Relaxed structures from a DFT study of one Zn atom on free-standing monolayer 1H-MoSe2 with a vacancy of one Mo and all its six Se neighbours

They can include metastable forms and reference structures, such as a clean host or a free molecule. Learned potentials proposed many of the starting structures, and made any amorphous part.

A slab (Mo26Se48Zn), relaxed in r2SCAN+rVV10:
75
Lattice="14.8664 8.5831 0 -14.8664 8.5831 0 0 0 17" pbc="T T F"
Se -3.004 1.735 6.849
Se -8.277 4.779 6.849
Se 8.27 4.778 6.848
Se -0.003 7.614 6.848
Se -1.606 4.624 6.864
Se 1.597 4.634 6.854
Se -4.912 4.707 6.854
Se 4.913 4.714 6.857
Se -6.636 7.623 6.857
Se -3.293 7.613 6.853
Se 3.285 7.612 6.855
Se 6.626 7.628 6.853
Se -10.066 7.658 6.857
Se 10.058 7.662 6.865
Se -11.835 10.331 6.862
Se -8.331 10.485 6.859
Se -4.95 10.514 6.856
Se 4.946 10.518 6.858
Se 8.332 10.483 6.854
Se -1.626 10.555 6.858
Se 1.619 10.556 6.859
Se -3.215 13.466 6.856
Se 3.2 13.472 6.857
Se 0.001 13.67 6.864
Mo -1.383 2.714 8.499
Mo 1.387 2.74 8.499
Mo -4.832 2.789 8.499
Mo 4.833 2.793 8.499
Mo -6.598 5.692 8.5
Mo -3.275 5.674 8.499
Mo -0.003 5.673 8.499
Mo 3.268 5.669 8.499
Mo 6.598 5.704 8.5
Mo 9.951 5.748 8.5
Mo -9.961 5.75 8.5
Mo -11.816 8.412 8.499
Mo 11.824 8.425 8.499
Zn -14.804 8.557 8.502
Mo -8.328 8.581 8.5
Mo -4.959 8.583 8.5
Mo -1.641 8.6 8.5
Mo 1.633 8.603 8.5
Mo 4.953 8.585 8.5
Mo 8.313 8.582 8.5
Mo -6.634 11.45 8.5
Mo -3.277 11.5 8.501
Mo 3.271 11.505 8.5
Mo 6.637 11.451 8.5
Mo -0.003 11.585 8.5
Mo -1.681 14.594 8.502
Mo 1.674 14.611 8.501
Se -3.003 1.734 10.15
Se -1.606 4.623 10.134
Se 1.596 4.633 10.144
Se -4.912 4.707 10.145
Se 4.912 4.713 10.142
Se -6.636 7.623 10.143
Se -3.293 7.612 10.147
Se 3.285 7.611 10.144
Se 6.626 7.628 10.147
Se -10.067 7.658 10.143
Se 10.058 7.662 10.135
Se -11.836 10.331 10.136
Se -8.331 10.485 10.141
Se -4.95 10.514 10.145
Se 4.946 10.518 10.143
Se 8.333 10.483 10.146
Se -1.627 10.554 10.143
Se 1.619 10.555 10.141
Se -3.216 13.465 10.146
Se 3.201 13.471 10.144
Se 0.001 13.668 10.138
Se -8.277 4.779 10.151
Se 8.27 4.778 10.152
Se -0.003 7.614 10.151

A slab (Mo26Se48Zn), relaxed in r2SCAN+rVV10:
75
Lattice="14.8664 8.5831 0 -14.8664 8.5831 0 0 0 17" pbc="T T F"
Se -0.001 7.609 6.849
Se -6.593 13.358 6.848
Se 6.593 13.357 6.848
Se 0 13.7 6.85
Se -3.03 1.752 6.862
Se 3.028 1.751 6.863
Se -1.6 4.621 6.856
Se 1.598 4.62 6.856
Se -4.916 4.709 6.859
Se 4.915 4.709 6.859
Se -10.055 7.65 6.855
Se -6.632 7.624 6.856
Se -3.285 7.609 6.857
Se 3.284 7.609 6.857
Se 6.63 7.623 6.856
Se 10.054 7.65 6.855
Se -8.328 10.482 6.857
Se -4.947 10.509 6.853
Se 4.946 10.509 6.853
Se 8.327 10.481 6.857
Se -1.622 10.56 6.854
Se 1.621 10.559 6.854
Se -3.202 13.464 6.865
Se 3.201 13.464 6.865
Zn -0.007 0.073 8.5
Mo -1.379 2.729 8.5
Mo 1.376 2.73 8.5
Mo -6.6 5.697 8.5
Mo -3.268 5.665 8.5
Mo -0.001 5.665 8.5
Mo 3.266 5.664 8.5
Mo 6.599 5.697 8.5
Mo -11.801 8.414 8.5
Mo 11.799 8.416 8.5
Mo -8.322 8.58 8.5
Mo -4.954 8.581 8.5
Mo -1.631 8.607 8.5
Mo 1.63 8.607 8.5
Mo 4.953 8.581 8.5
Mo 8.321 8.58 8.5
Mo -10.032 11.372 8.5
Mo -6.628 11.447 8.5
Mo 6.627 11.446 8.5
Mo 10.031 11.372 8.5
Mo -3.278 11.493 8.5
Mo 3.276 11.493 8.5
Mo 0 11.588 8.5
Mo -4.912 14.328 8.5
Mo 4.912 14.327 8.5
Mo -1.66 14.613 8.5
Mo 1.659 14.612 8.5
Se -3.03 1.752 10.138
Se 3.028 1.751 10.137
Se -1.6 4.621 10.143
Se 1.598 4.62 10.144
Se -4.916 4.709 10.141
Se 4.915 4.709 10.141
Se -10.055 7.65 10.145
Se -6.632 7.624 10.144
Se -3.285 7.609 10.143
Se 3.284 7.609 10.143
Se 6.631 7.623 10.144
Se 10.054 7.65 10.145
Se -8.328 10.482 10.143
Se -4.947 10.509 10.147
Se 4.946 10.509 10.147
Se 8.327 10.481 10.143
Se -1.622 10.56 10.146
Se 1.621 10.559 10.146
Se -3.202 13.464 10.135
Se 3.202 13.463 10.135
Se -0.001 7.609 10.15
Se -6.593 13.358 10.152
Se 6.593 13.357 10.152
Se 0 13.7 10.15
